Relaxed crystal structures

Y9In3N2 (P-3m1), relaxed in r2SCAN:
{"group": "P-3m1", "cell": {"a": 6.844, "c": 8.401}, "sites": [["Y", "3e", 0.5, 0, 0], ["Y", "6i", 0.1703, 0.8297, 0.3287], ["In", "1a", 0, 0, 0], ["In", "2d", "1/3", "2/3", 0.6653], ["N", "2d", "1/3", "2/3", 0.1629]]}

InTi3N2 (P63/mmc), relaxed in r2SCAN:
{"group": "P6_3/mmc", "cell": {"a": 3.054, "c": 18.824}, "sites": [["In", "2b", 0, 0, 0.25], ["Ti", "2a", 0, 0, 0], ["Ti", "4f", "1/3", "2/3", 0.1225], ["N", "4f", "1/3", "2/3", 0.5659]]}

Hf6In2N (P-3m1), relaxed in r2SCAN:
{"group": "P-3m1", "cell": {"a": 6.286, "c": 5.132}, "sites": [["Hf", "6i", 0.1663, 0.8337, 0.2559], ["In", "2d", "1/3", "2/3", 0.7551], ["N", "1a", 0, 0, 0]]}

Hf6In2N (Fm-3m), relaxed in r2SCAN:
{"group": "Fm-3m", "cell": {"a": 8.884}, "sites": [["Hf", "24e", 0.2553, 0, 0], ["In", "8c", 0.25, 0.25, 0.25], ["N", "4a", 0, 0, 0]]}

InTi4N3 (P63/mmc), relaxed in r2SCAN:
{"group": "P6_3/mmc", "cell": {"a": 3.02, "c": 23.909}, "sites": [["In", "2c", "1/3", "2/3", 0.25], ["Ti", "4e", 0, 0, 0.1492], ["Ti", "4f", "1/3", "2/3", 0.0523], ["N", "2a", 0, 0, 0], ["N", "4f", "1/3", "2/3", 0.6026]]}
